Relaxed crystal structures

Ba5Pb3 (I4/mcm), relaxed in r2SCAN:
{"group": "I4/mcm", "cell": {"a": 9.151, "c": 17.331}, "sites": [["Ba", "4c", 0, 0, 0], ["Ba", "16l", 0.1785, 0.6785, 0.1414], ["Pb", "4a", 0, 0, 0.25], ["Pb", "8h", 0.3811, 0.8811, 0]]}

Ba5PbGe2 (I4/mcm), relaxed in r2SCAN:
{"group": "I4/mcm", "cell": {"a": 8.75, "c": 16.985}, "sites": [["Ba", "4c", 0, 0, 0], ["Ba", "16l", 0.1798, 0.6798, 0.1357], ["Pb", "4a", 0, 0, 0.25], ["Ge", "8h", 0.3929, 0.8929, 0]]}

Ba4CaSn3 (I4/mcm), relaxed in r2SCAN:
{"group": "I4/mcm", "cell": {"a": 8.696, "c": 17.765}, "sites": [["Ca", "4c", 0, 0, 0], ["Ba", "16l", 0.1797, 0.6797, 0.14], ["Sn", "4a", 0, 0, 0.25], ["Sn", "8h", 0.3794, 0.8794, 0]]}

Ba5Ge2Bi (I4/mcm), relaxed in r2SCAN:
{"group": "I4/mcm", "cell": {"a": 8.86, "c": 16.381}, "sites": [["Ba", "4c", 0, 0, 0], ["Ba", "16l", 0.1715, 0.6715, 0.1394], ["Bi", "4a", 0, 0, 0.25], ["Ge", "8h", 0.3908, 0.8908, 0]]}

KBa4PbGe2 (I4/mcm), relaxed in r2SCAN:
{"group": "I4/mcm", "cell": {"a": 8.828, "c": 16.814}, "sites": [["K", "4c", 0, 0, 0], ["Ba", "16l", 0.1925, 0.6925, 0.1303], ["Pb", "4a", 0, 0, 0.25], ["Ge", "8h", 0.4008, 0.9008, 0]]}
